Relaxed structures: Fd-3m C(111) on Fm-3m Tl2PtCl6(111)

7 cells of C(111) on 1 of Tl2PtCl6(111), with [12-3] along [10-1]; the film is strained by +3.0% and +3.0% in the plane and −0.3% along its normal. The learned potential PET-MAD placed the film on the substrate, for up to three pairs of terminations. DFT then relaxed up to 6 Å on each side of the interface, with the rest of the substrate held and the rest of the film rigid, and the same atoms of each slab alone.

The interface (C98Cl24H7Pt4Tl8), relaxed in r2SCAN+rVV10:
141
Lattice="6.8572 0 0 -3.4286 5.9385 0 0 0 50.4" pbc="T T F"
Cl 1.657 0.954 7.549
Cl 5.207 0.952 7.549
Tl 0.015 3.957 7.649
Cl 3.431 4.026 7.553
Pt -3.427 5.936 8.884
Cl -0.006 1.898 10.248
Cl 1.783 4.987 10.244
Tl 3.428 1.979 10.304
Cl -1.787 4.986 10.252
Tl 0 0 13.127
Cl 3.429 0.079 13.183
Cl 1.783 2.93 13.183
Cl 5.074 2.93 13.183
Pt 3.429 1.98 14.527
Cl 1.783 1.029 15.87
Cl 5.074 1.029 15.87
Cl 3.429 3.88 15.87
Tl 0 3.959 15.926
Tl 3.429 1.98 18.726
Cl 0 2.059 18.782
Cl -1.646 4.909 18.782
Cl 1.646 4.909 18.782
Pt 0 3.959 20.126
Tl 0 0 21.525
Cl -1.646 3.009 21.469
Cl 1.646 3.009 21.469
Cl 0 5.859 21.469
Tl 0.123 3.975 24.001
Cl 5.333 1.288 24.546
Cl 1.855 0.741 24.602
Cl 3.194 3.943 24.557
Tl 3.678 2.11 26.483
Pt 0.8 0.311 26.744
Cl 0.535 2.502 26.933
Cl -1.528 4.347 26.946
Cl 1.334 5.273 26.944
C 0.2 0.07 28.725
C 1.165 5.166 28.736
C 2.609 0.898 28.838
C 5.049 1.761 28.783
C 0.64 2.59 28.79
C 3.102 3.431 28.782
C -1.331 4.293 28.807
C 4.084 0.642 29.226
C -0.347 1.464 29.238
C 2.131 2.312 29.227
C 4.546 3.141 29.238
C 0.164 4.017 29.208
C 2.635 4.854 29.206
C -1.79 5.721 29.277
C 4.08 0.614 30.801
C -0.326 1.462 30.8
C 2.112 2.311 30.803
C 4.565 3.16 30.808
C 0.164 4.013 30.792
C 2.619 4.865 30.786
C -1.791 5.701 30.82
C 5.552 0.334 31.305
C 1.14 1.181 31.315
C 3.587 2.028 31.306
C -0.817 2.875 31.305
C 1.635 3.73 31.3
C 4.08 4.576 31.312
C -0.323 5.423 31.312
C 5.55 0.331 32.848
C 1.142 1.179 32.848
C 3.591 2.027 32.848
C -0.817 2.876 32.848
C 1.632 3.724 32.848
C 4.081 4.572 32.848
C -0.328 5.421 32.848
C 0.162 0.048 33.36
C 2.611 0.896 33.36
C 5.06 1.744 33.36
C 0.652 2.593 33.36
C 3.101 3.441 33.36
C -1.307 4.29 33.36
C 1.142 5.138 33.36
C 0.162 0.048 34.896
C 2.611 0.896 34.896
C 5.06 1.744 34.896
C 0.652 2.593 34.896
C 3.101 3.441 34.896
C -1.307 4.29 34.896
C 1.142 5.138 34.896
C 4.081 0.613 35.408
C -0.328 1.462 35.408
C 2.121 2.31 35.408
C 4.57 3.158 35.408
C 0.162 4.007 35.408
C 2.611 4.855 35.408
C -1.797 5.704 35.408
C 4.081 0.613 36.944
C -0.328 1.462 36.944
C 2.121 2.31 36.944
C 4.57 3.158 36.944
C 0.162 4.007 36.944
C 2.611 4.855 36.944
C -1.797 5.704 36.944
C 5.55 0.331 37.456
C 1.142 1.179 37.456
C 3.591 2.027 37.456
C -0.817 2.876 37.456
C 1.632 3.724 37.456
C 4.081 4.572 37.456
C -0.328 5.421 37.456
C 5.549 0.33 38.99
C 1.141 1.179 38.99
C 3.59 2.027 38.99
C -0.818 2.876 38.99
C 1.631 3.724 38.99
C 4.08 4.572 38.99
C -0.328 5.421 38.99
C 0.161 0.048 39.5
C 2.61 0.896 39.5
C 5.059 1.744 39.5
C 0.651 2.593 39.5
C 3.1 3.441 39.5
C -1.308 4.289 39.5
C 1.141 5.138 39.5
C 0.162 0.048 41.039
C 2.611 0.896 41.039
C 5.059 1.744 41.039
C 0.651 2.593 41.039
C 3.1 3.441 41.039
C -1.308 4.289 41.039
C 1.141 5.138 41.039
C 4.08 0.613 41.52
C -0.328 1.462 41.52
C 2.121 2.31 41.52
C 4.57 3.158 41.52
C 0.161 4.007 41.52
C 2.61 4.855 41.52
C -1.798 5.703 41.52
H 4.081 0.614 42.619
H -0.327 1.462 42.619
H 2.122 2.31 42.619
H 4.571 3.159 42.619
H 0.163 4.007 42.619
H 2.612 4.856 42.619
H -1.796 5.704 42.619

The strained slab of Fd-3m C(111) alone (C98H7), relaxed in r2SCAN+rVV10:
105
Lattice="6.8572 0 0 -3.4286 5.9385 0 0 0 26.88" pbc="T T F"
C 0.223 0.083 6.63
C 2.675 0.93 6.628
C 5.122 1.781 6.63
C 0.714 2.628 6.628
C 3.163 3.475 6.629
C -1.245 4.326 6.628
C 1.204 5.173 6.628
C 4.144 0.649 6.899
C -0.266 1.497 6.899
C 2.183 2.344 6.898
C 4.632 3.195 6.899
C 0.224 4.042 6.898
C 2.673 4.889 6.9
C -1.736 5.739 6.899
C 4.141 0.643 8.567
C -0.265 1.493 8.566
C 2.18 2.339 8.566
C 4.631 3.187 8.566
C 0.225 4.036 8.567
C 2.673 4.886 8.57
C -1.735 5.731 8.566
C 5.611 0.363 9.054
C 1.203 1.206 9.055
C 3.65 2.057 9.054
C -0.756 2.907 9.054
C 1.693 3.753 9.055
C 4.142 4.601 9.056
C -0.266 5.449 9.054
C 5.608 0.362 10.605
C 1.2 1.211 10.605
C 3.649 2.059 10.605
C -0.759 2.907 10.605
C 1.69 3.756 10.605
C 4.139 4.604 10.605
C -0.269 5.452 10.605
C 0.22 0.079 11.117
C 2.669 0.928 11.117
C 5.118 1.776 11.117
C 0.71 2.624 11.117
C 3.159 3.473 11.117
C -1.249 4.321 11.117
C 1.2 5.17 11.117
C 0.22 0.079 12.653
C 2.669 0.928 12.653
C 5.118 1.776 12.653
C 0.71 2.624 12.653
C 3.159 3.473 12.653
C -1.249 4.321 12.653
C 1.2 5.17 12.653
C 4.139 0.645 13.165
C -0.269 1.493 13.165
C 2.18 2.342 13.165
C 4.629 3.19 13.165
C 0.22 4.038 13.165
C 2.669 4.887 13.165
C -1.739 5.735 13.165
C 4.139 0.645 14.701
C -0.269 1.493 14.701
C 2.18 2.342 14.701
C 4.629 3.19 14.701
C 0.22 4.038 14.701
C 2.669 4.887 14.701
C -1.739 5.735 14.701
C 5.608 0.362 15.213
C 1.2 1.211 15.213
C 3.649 2.059 15.213
C -0.759 2.907 15.213
C 1.69 3.756 15.213
C 4.139 4.604 15.213
C -0.269 5.452 15.213
C 5.607 0.362 16.746
C 1.199 1.21 16.746
C 3.648 2.059 16.746
C -0.76 2.907 16.746
C 1.689 3.756 16.746
C 4.138 4.604 16.746
C -0.27 5.452 16.746
C 0.22 0.079 17.257
C 2.669 0.928 17.257
C 5.117 1.776 17.257
C 0.709 2.624 17.257
C 3.158 3.473 17.257
C -1.25 4.321 17.257
C 1.199 5.169 17.257
C 0.22 0.079 18.796
C 2.669 0.928 18.796
C 5.118 1.776 18.796
C 0.709 2.624 18.796
C 3.158 3.473 18.796
C -1.25 4.321 18.796
C 1.199 5.169 18.796
C 4.138 0.645 19.277
C -0.27 1.493 19.277
C 2.179 2.341 19.277
C 4.628 3.19 19.277
C 0.22 4.038 19.277
C 2.669 4.887 19.277
C -1.74 5.735 19.277
H 4.139 0.645 20.376
H -0.269 1.494 20.376
H 2.18 2.342 20.376
H 4.629 3.191 20.376
H 0.221 4.039 20.376
H 2.67 4.887 20.376
H -1.738 5.736 20.376
